Relaxed structures: amorphous Ni64N36

A learned potential made each cell by melting and quenching, and DFT then relaxed it at 0 K.

A cell of the glass, with its volume free (36 N and 64 Ni atoms), relaxed in r2SCAN:
100
Lattice="10.1522 0 0 0 10.1522 0 0 0 10.1522" pbc="T T T"
Ni 2.789 1.016 0.007
Ni 0.847 4.234 0.04
Ni 3.649 8.25 0.02
Ni 1.382 9.202 0.247
N 4.277 2.023 0.402
Ni 6.154 2.513 0.422
N 0.981 0.844 0.471
N 6.901 8.653 0.649
Ni 7.068 6.864 0.732
Ni 3.338 3.537 0.797
N 2.39 5.116 0.818
Ni 9.33 0.486 0.98
Ni 5.813 4.885 1.209
Ni 0.829 2.273 1.539
N 7.098 3.491 1.637
N 8.715 6.566 1.565
Ni 0.09 7.719 1.636
N 10.118 3.96 1.702
N 3.519 7.767 1.725
Ni 7.073 10.055 1.731
Ni 8.449 4.756 1.81
Ni 3.678 5.983 1.82
Ni 4.493 1.706 2.165
Ni 4.205 9.366 2.192
Ni 1.539 4.696 2.399
Ni 7.95 2.102 2.463
N 8.565 0.39 2.729
N 5.612 0.257 2.789
Ni 2.131 8.432 2.805
N 5.146 5.299 2.963
Ni 0.224 9.985 3.157
N 0.907 1.578 3.324
Ni 6.516 3.951 3.344
Ni 4.003 3.868 3.362
Ni 8.917 6.94 3.389
N 0.318 8.123 3.424
Ni 10.112 3.229 3.456
Ni 2.525 0.849 3.781
N 3.877 2.144 3.9
Ni 6.446 6.386 3.947
N 3.421 9.432 3.949
Ni 5.831 1.613 4.121
Ni 1.124 6.541 4.14
N 0.894 4.691 4.23
Ni 4.147 6.25 4.27
Ni 5.288 9.281 4.305
Ni 8.427 0.113 4.652
Ni 8.229 2.646 4.793
N 5.314 7.542 4.785
Ni 9.351 5.023 4.897
N 7.993 6.392 4.887
Ni 0.461 1.392 5.099
N 2.689 6.777 5.171
N 7.142 1.259 5.344
Ni 2.327 4.87 5.337
Ni 0.159 8.579 5.293
Ni 2.635 8.708 5.44
Ni 4.392 2.795 5.611
Ni 7.115 4.913 5.752
N 8.742 9.169 6.102
N 8.627 3.764 6.172
Ni 5.816 0.606 6.399
Ni 8.739 7.025 6.421
Ni 4.905 8.19 6.438
N 2.659 3.495 6.452
N 5.724 3.973 6.526
Ni 2.483 1.65 6.627
N 1.335 8.43 6.805
N 0.672 1.09 6.867
Ni 7.106 2.628 6.915
N 4.276 1.346 7.049
Ni 9.822 2.617 7.028
Ni 4.091 4.537 7.139
Ni 2.649 6.96 7.058
Ni 7.301 8.873 7.2
Ni 9.268 0.043 7.596
Ni 9.101 4.736 7.696
N 5.975 7.83 7.832
Ni 4.011 9.919 7.906
Ni 1.529 9.962 7.903
Ni 1.885 4.296 7.974
N 9.134 6.484 8.145
N 3.223 5.684 8.248
Ni 0.42 7.707 8.228
Ni 6.185 4.359 8.339
Ni 7.298 6.581 8.367
N 0.246 3.646 8.531
Ni 4.844 6.496 8.53
Ni 7.182 0.898 8.787
Ni 4.764 1.879 8.771
N 6.513 2.578 8.751
N 2.823 9.529 9.189
N 8.888 0.591 9.294
Ni 0.294 1.871 9.263
Ni 5.839 8.861 9.339
Ni 2.148 6.301 9.545
Ni 8.257 9.018 9.636
N 6.142 5.656 9.688
Ni 9.322 6.703 9.945
N 0.857 7.488 10.099

A cell of the glass, with its volume free (36 N and 64 Ni atoms), relaxed in r2SCAN:
100
Lattice="10.1867 0 0 0 10.1867 0 0 0 10.1867" pbc="T T T"
Ni 9.154 5.002 0.146
N 10.035 0.471 0.181
N 4.709 2.599 0.194
Ni 1.658 0.884 0.451
N 2.213 4.776 0.539
Ni 10.088 7.332 0.611
Ni 0.821 3.528 0.755
Ni 3.583 6.073 0.816
N 6.863 6.862 0.779
Ni 5.355 7.918 0.793
Ni 3.176 3.261 0.916
Ni 9.043 1.936 0.99
Ni 3.935 9.935 0.969
N 7.149 1.53 1.314
Ni 7.84 8.079 1.635
N 1.754 2.19 1.709
N 9.222 6.12 1.687
Ni 9.953 9.708 1.7
Ni 5.211 1.894 1.851
Ni 6.538 10.062 1.868
Ni 7.468 5.636 2.084
N 4.993 9.094 2.182
Ni 7.354 3.153 2.289
Ni 2.007 5.157 2.37
N 8.301 9.49 2.623
Ni 9.665 4.605 2.745
N 3.593 6.04 2.716
N 9.171 2.761 2.772
Ni 0.231 6.92 2.922
Ni 3.929 7.796 2.877
N 0.681 8.663 2.869
Ni 3.058 1.802 2.956
N 6.329 4.497 3.012
Ni 8.555 1.008 3.284
Ni 0.74 2.508 3.26
N 4.736 1.632 3.572
Ni 5.185 5.815 3.584
Ni 4.643 10.01 3.761
N 0.991 5.544 3.928
Ni 5.44 3.195 4.088
Ni 1.898 8.584 4.14
Ni 9.474 9.028 4.085
Ni 2.814 6.052 4.482
N 2.147 2.507 4.557
Ni 8.701 3.073 4.592
Ni 7.064 4.977 4.745
N 6.337 6.728 4.763
Ni 1.793 0.758 4.862
N 7.857 1.404 4.991
Ni 1.101 4.068 5.019
Ni 7.984 7.19 5.146
Ni 0.566 6.777 5.316
N 5.247 9.229 5.318
Ni 4.807 7.486 5.383
N 8.116 9.051 5.4
Ni 6.669 0.048 5.59
N 2.31 9.409 5.722
N 4.905 3.063 5.815
Ni 9.077 0.514 6.029
N 8.141 4.156 6.013
Ni 3.21 2.369 6.107
Ni 4.651 4.807 6.149
N 3.474 6.27 6.255
Ni 4.012 10.044 6.329
Ni 0.628 9.169 6.42
N 9.314 6.921 6.455
Ni 2.621 7.836 6.542
Ni 0.739 2.17 6.62
Ni 7.604 2.432 6.559
Ni 9.595 5.13 6.635
N 0.831 3.974 6.861
Ni 2.029 5.34 7.006
Ni 8.366 8.423 7.143
N 0.27 0.572 7.331
Ni 5.249 1.964 7.321
Ni 7.261 5.192 7.291
N 3.549 1.211 7.495
N 5.455 5.021 7.853
Ni 0.283 7.205 7.856
Ni 4.159 6.375 8.007
Ni 7.492 0.329 8.134
Ni 1.987 0.462 8.117
N 6.888 2.035 8.214
Ni 0.488 3.921 8.591
Ni 9.795 1.49 8.797
N 7.936 8.956 8.813
Ni 7.675 3.498 9.082
Ni 5.139 3.765 9.116
N 7.724 5.374 9.108
Ni 3.818 1.378 9.313
Ni 8.021 7.23 9.307
Ni 9.693 9.174 9.289
N 1.01 7.765 9.416
Ni 6.006 6.016 9.532
Ni 2.837 8.111 9.523
Ni 1.519 5.951 9.558
N 9.475 3.199 9.746
N 4.361 7.1 9.665
N 2.756 9.95 9.729
Ni 6.241 1.547 9.904

A cell of the glass, with its volume free (36 N and 64 Ni atoms), relaxed in r2SCAN:
100
Lattice="10.1476 0 0 0 10.1476 0 0 0 10.1476" pbc="T T T"
Ni 2.936 7.941 0.048
N 6.074 2.078 0.154
Ni 9.082 0.978 0.284
N 2.181 3.915 0.282
Ni 0.651 2.801 0.405
Ni 3.828 4.867 0.493
N 0.119 6.078 0.548
N 9.057 3.452 0.61
N 7.849 9.864 0.725
Ni 8.598 6.859 0.767
N 0.56 1.022 1.062
N 3.019 6.431 1.121
N 5.495 5.125 1.175
Ni 6.156 6.88 1.322
Ni 2.238 0.372 1.46
Ni 6.65 0.964 1.457
Ni 5.865 3.298 1.508
Ni 9.652 4.81 1.872
Ni 1.364 6.446 1.938
Ni 8.402 2.769 2.147
Ni 2.04 3.9 2.163
N 8.699 7.791 2.351
Ni 7.802 9.365 2.51
N 5.13 7.581 2.616
Ni 3.366 7.343 2.699
N 3.392 0.445 2.841
Ni 4.762 9.369 2.769
Ni 0.135 1.083 2.853
Ni 5.712 5.124 3.001
N 6.301 0.214 3.106
Ni 4.941 1.553 3.141
N 5.499 3.3 3.431
N 9.039 3.961 3.414
Ni 2.419 1.815 3.495
N 1.726 7.602 3.504
Ni 7.756 6.8 3.57
Ni 10.066 7.443 3.571
Ni 2.23 9.405 3.749
N 1.958 3.51 3.932
Ni 0.453 4.665 4.175
Ni 3.873 3.614 4.251
Ni 5.669 7.748 4.339
N 6.332 5.921 4.545
N 9.784 0.92 4.593
Ni 8.949 2.495 4.554
Ni 7.77 4.589 4.662
Ni 8.995 9.471 4.694
N 8.757 7.691 4.947
Ni 6.49 10.023 4.884
Ni 6.253 2.5 4.968
Ni 1.795 6.632 5.092
Ni 4.332 5.905 5.31
N 2.426 9.534 5.557
Ni 0.809 0.171 5.813
Ni 3.931 0.249 5.868
N 7.803 3.124 5.869
Ni 2.075 3.767 5.867
N 0.815 5.32 5.868
Ni 9.401 6.269 5.86
N 3.958 4.237 6.015
N 6.335 8.41 5.98
N 5.62 1.116 6.128
Ni 6.628 6.274 6.344
N 3.156 6.965 6.33
Ni 4.309 2.492 6.619
Ni 4.636 7.993 6.579
Ni 8.078 8.282 6.66
Ni 7.114 1.877 7.106
Ni 2.157 8.455 7.066
Ni 8.142 4.278 7.312
Ni 6.035 9.766 7.266
Ni 2.069 1.495 7.488
N 1.27 3.196 7.519
Ni 4.922 4.721 7.482
Ni 0.48 4.843 7.576
N 1.162 9.994 7.684
N 6.649 5.235 7.84
Ni 9.448 0.05 7.935
N 9.277 8.328 8.013
Ni 3.389 6.435 8.075
Ni 9.907 2.483 8.179
N 3.758 1.957 8.328
N 8.354 1.559 8.458
Ni 7.854 6.509 8.482
Ni 3.74 0.077 8.637
Ni 2.735 3.546 8.665
N 1.918 7.353 8.73
Ni 0.091 7.144 8.965
N 5.433 9.678 8.966
Ni 6.875 0.635 9.244
Ni 5.033 2.947 9.156
Ni 5.419 7.895 9.152
Ni 8.233 8.769 9.448
Ni 1.197 0.332 9.514
Ni 9.355 4.801 9.588
Ni 6.089 5.178 9.599
Ni 7.582 3.016 9.686
Ni 1.734 5.59 9.703
N 7.03 7.368 9.918
N 2.756 9.726 10.081

A cell of the glass, with its volume free (36 N and 64 Ni atoms), relaxed in r2SCAN:
100
Lattice="10.2364 0 0 0 10.2364 0 0 0 10.2364" pbc="T T T"
Ni 4.438 6.753 0.315
N 3.328 0.022 0.397
Ni 6.557 1.854 0.404
N 5.617 8.081 0.385
Ni 7.225 4.32 0.467
N 0.551 6.396 0.529
Ni 0.082 4.64 0.733
Ni 1.555 9.716 0.657
Ni 2.777 5.08 0.858
Ni 9.087 6.6 1.17
Ni 4.834 9.561 1.17
Ni 1.828 2.901 1.263
Ni 4.635 3.217 1.471
N 8.165 8.171 1.468
Ni 8.503 0.941 1.563
N 8.593 4.84 1.556
Ni 6.638 7.097 1.728
Ni 3.115 0.931 2.027
Ni 1.48 6.845 2.009
Ni 9.769 8.919 1.983
N 1.333 8.625 2.07
N 3.053 3.871 2.192
Ni 8.984 3.274 2.407
Ni 5.977 1.043 2.678
N 5.698 9.516 2.796
Ni 0.59 1.536 2.915
Ni 4.487 6.456 2.907
Ni 7.507 9.283 2.932
N 9.469 0.342 2.955
Ni 7.515 5.028 3.098
N 5.05 2.501 3.176
N 2.694 6.402 3.228
Ni 1.812 4.721 3.277
N 6.297 6.403 3.375
Ni 1.832 9.718 3.427
N 2.265 1.301 3.661
Ni 4.095 3.972 3.85
Ni 8.283 1.475 3.92
Ni 4.334 9.064 3.863
N 8.117 3.344 4.07
Ni 6.329 3.014 4.35
Ni 4.063 1.425 4.376
Ni 9.766 9.506 4.474
Ni 6.945 7.683 4.645
N 2.741 8.771 4.724
N 7.937 9.186 4.723
Ni 1.807 2.715 4.812
Ni 9.637 4.096 4.802
Ni 3.244 6.976 4.898
N 1.161 4.462 4.975
Ni 5.705 5.73 4.992
N 4.516 4.514 5.591
Ni 2.777 4.782 5.843
Ni 1.347 8.051 5.777
Ni 8.14 0.141 6.034
Ni 8.07 2.85 6.057
N 4.102 1.214 6.193
Ni 5.863 1.289 6.245
N 0.033 9.23 6.203
Ni 3.247 9.855 6.175
N 6.356 7.019 6.273
Ni 4.959 8.121 6.323
N 1.207 1.83 6.354
N 2.268 6.492 6.486
Ni 0.601 5.428 6.604
Ni 5.824 4.004 6.676
N 9.52 4.017 6.681
Ni 0.918 0.238 7.218
N 6.849 0.132 7.263
Ni 2.789 1.903 7.313
Ni 9.768 7.959 7.4
Ni 0.037 2.601 7.492
Ni 7.11 8.551 7.453
N 7.016 3.005 7.596
N 3.821 8.749 7.611
Ni 6.384 6.135 7.844
Ni 3.336 6.996 7.959
Ni 8.242 4.292 8.075
N 10.16 6.308 8.057
Ni 7.762 1.43 8.243
Ni 5.456 2.522 8.507
N 3.65 2.971 8.559
N 8.541 8.6 8.643
Ni 2.847 9.725 8.828
Ni 8.546 6.649 8.873
Ni 5.07 8.547 8.933
Ni 1.972 3.604 9.032
N 0.955 9.863 9.064
N 7.321 5.358 9.191
Ni 1.321 6.092 9.158
Ni 1.065 1.42 9.422
Ni 4.41 4.526 9.368
N 3.205 5.936 9.474
Ni 9.38 10.084 9.471
Ni 3.524 1.695 9.908
N 8.063 1.045 10.034
Ni 9.101 2.588 10.017
N 0.612 3.062 10.13
Ni 7.374 8.419 10.055
N 5.72 3.405 10.204

A cell of the glass, with its volume free (36 N and 64 Ni atoms), relaxed in r2SCAN:
100
Lattice="10.2039 0 0 0 10.2039 0 0 0 10.2039" pbc="T T T"
Ni 7.194 3.858 0.206
Ni 7.963 7.802 0.582
N 2.321 9.546 0.622
Ni 3.706 0.549 0.732
Ni 8.675 1.556 0.692
Ni 5.064 2.507 0.742
Ni 1.503 4.644 0.656
Ni 3.17 6.544 0.66
N 8.64 5.041 0.773
N 6.509 8.804 1.028
Ni 9.912 6.363 1.061
Ni 5.435 7.343 1.054
N 9.675 8.261 1.099
Ni 1.315 8.124 1.196
Ni 0.99 0.338 1.411
Ni 9.589 3.698 1.523
N 1.543 6.261 1.512
Ni 6.168 0.366 1.569
N 0.356 2.102 1.552
Ni 5.582 4.636 1.74
Ni 2.187 2.44 1.941
N 4.401 6.026 1.976
N 3.958 1.789 2.084
N 7.689 1.216 2.231
Ni 7.872 5.839 2.273
Ni 6.975 8.351 2.742
Ni 7.26 2.973 2.792
Ni 9.442 1.254 2.924
Ni 1.031 5.22 2.947
Ni 9.458 8.62 2.89
N 6.691 4.721 3.184
Ni 4.304 0.444 3.335
N 2.21 3.711 3.33
Ni 3.473 5.104 3.31
Ni 4.459 7.236 3.316
N 8.214 7.219 3.591
Ni 3.717 2.715 3.753
N 4.021 8.906 3.773
Ni 7.164 0.552 3.926
Ni 0.975 10.185 4.071
N 0.312 1.614 4.42
Ni 0.749 3.395 4.445
Ni 6.702 6.25 4.353
N 7.031 2.375 4.621
Ni 5.943 3.952 4.74
N 0.338 5.183 4.725
N 3.173 6.212 4.74
Ni 5.575 8.843 4.656
Ni 2.773 8.032 4.761
N 3.788 1.327 4.968
Ni 8.809 2.239 4.963
Ni 9.337 6.545 4.981
Ni 7.954 8.472 5.014
N 1.824 9.389 5.485
N 6.835 9.834 5.522
N 5.679 5.53 5.683
Ni 5.373 0.74 5.799
Ni 1.582 6.06 5.78
Ni 0.152 8.729 5.762
Ni 3.919 5.243 6.111
Ni 2.888 0.435 6.341
Ni 0.504 1.626 6.338
Ni 4.143 2.661 6.264
Ni 9.737 4.454 6.331
N 8.936 7.824 6.415
Ni 7.089 2.526 6.524
N 9.121 2.66 6.751
Ni 6.875 5.162 6.928
Ni 7.224 0.045 7.235
N 5.5 1.934 7.245
Ni 2.184 8.452 7.187
N 3.541 3.957 7.334
Ni 10.092 6.825 7.393
N 1.786 6.719 7.526
Ni 2.16 2.796 7.803
Ni 7.989 8.054 8.038
N 9.626 5.176 8.135
N 7.01 6.52 8.105
N 3.038 9.815 8.075
N 0.902 1.438 8.177
Ni 8.518 3.701 8.182
Ni 4.507 0.67 8.317
Ni 9.201 1.335 8.286
Ni 3.406 6.544 8.291
Ni 1.21 5.245 8.516
N 8.405 9.778 8.527
Ni 6.477 1.923 8.809
Ni 5.707 5.78 9.128
Ni 1.672 0.106 9.206
Ni 3.655 4.287 9.219
N 1.865 3.771 9.346
Ni 8.232 5.829 9.294
N 8.059 2.476 9.485
Ni 3.406 8.664 9.503
N 4.483 7.13 9.644
Ni 6.929 9.839 9.686
Ni 0.898 2.297 9.945
N 5.397 0.833 10.008
Ni 9.483 9.513 9.956
N 5.282 4.202 10.153

A cell of the glass, with its volume free (36 N and 64 Ni atoms), relaxed in r2SCAN:
100
Lattice="10.188 0 0 0 10.188 0 0 0 10.188" pbc="T T T"
Ni 5.796 0.878 0.108
Ni 9.693 3.248 0.173
N 3.376 9.348 0.166
N 7.771 6.028 0.258
Ni 3.478 1.077 0.354
N 1.744 1.51 0.419
N 8.176 9.615 0.351
Ni 8.221 1.225 0.47
N 4.509 5.123 0.718
Ni 7.719 7.825 0.673
Ni 5.953 6.244 0.912
Ni 9.277 5.585 1.081
Ni 6.465 3.02 1.219
Ni 2.235 8.405 1.249
N 4.889 1.995 1.279
Ni 4.687 8.668 1.316
Ni 1.841 3.042 1.35
N 0.576 9.283 1.365
Ni 0.48 0.927 1.512
Ni 4.131 3.676 1.753
Ni 3.56 6.222 1.755
N 6.273 7.922 1.9
Ni 7.092 9.734 1.94
Ni 0.183 7.59 2.125
Ni 1.179 5.225 2.243
N 1.938 6.876 2.249
Ni 4.823 0.674 2.558
Ni 9.996 3.024 2.6
N 9.615 4.775 2.661
N 2.74 3.127 2.899
Ni 7.94 1.78 2.952
N 6.751 3.287 3.048
Ni 9.601 9.66 2.987
N 9.737 1.306 3.135
N 6.512 0.597 3.302
Ni 5.368 6.993 3.265
Ni 7.79 7.71 3.273
Ni 8.064 4.416 3.638
Ni 3.395 9.193 3.571
N 9.512 7.989 3.712
Ni 3.133 4.591 3.84
N 3.64 0.723 3.936
Ni 5.593 4.393 4.089
Ni 2.76 6.906 4.137
Ni 2.521 2.062 4.344
Ni 10.105 5.309 4.421
N 4.494 5.83 4.439
N 2.027 8.5 4.509
Ni 6.149 2.042 4.566
N 6.538 7.582 4.649
Ni 6.458 9.434 4.577
N 1.704 5.469 4.799
Ni 10.077 1.029 4.967
Ni 0.329 8.744 5.092
N 8.479 5.106 5.317
N 6.019 3.507 5.633
Ni 7.892 6.848 5.58
Ni 4.95 7.24 5.631
Ni 4.159 0.541 5.729
N 1.149 2.197 5.653
N 6.062 0.576 5.79
Ni 1.457 3.955 5.751
Ni 7.814 3.566 6.092
Ni 2.685 8.533 6.168
N 9.44 9.854 6.153
Ni 7.832 0.584 6.378
Ni 1.631 6.243 6.452
Ni 9.473 5.419 6.834
N 2.712 0.07 6.853
Ni 2.534 1.95 6.908
Ni 9.991 2.56 7.032
Ni 5.755 9.365 6.969
Ni 0.817 0.066 7.11
N 8.202 2.189 7.215
Ni 5.462 3.834 7.3
N 8.517 6.965 7.332
N 5.049 7.675 7.431
Ni 9.416 8.54 7.493
N 3.946 2.92 7.674
Ni 2.937 4.342 7.889
Ni 3.515 6.866 7.86
Ni 6.712 7.084 7.852
N 6.231 5.297 8.066
Ni 4.61 1.328 8.154
N 2.034 5.906 8.265
Ni 7.125 2.187 8.632
Ni 1.133 7.426 8.64
N 0.777 9.17 8.624
Ni 2.634 9.712 8.642
N 0.067 3.302 8.676
N 5.67 10.137 8.71
Ni 0.62 4.965 8.906
Ni 7.412 9.588 8.876
Ni 1.583 2.476 9.1
Ni 8.88 6.585 9.074
Ni 4.745 8.575 9.088
Ni 4.829 5.257 9.178
Ni 7.2 4.562 9.433
Ni 9.787 8.929 9.989
N 7.888 2.962 10.159
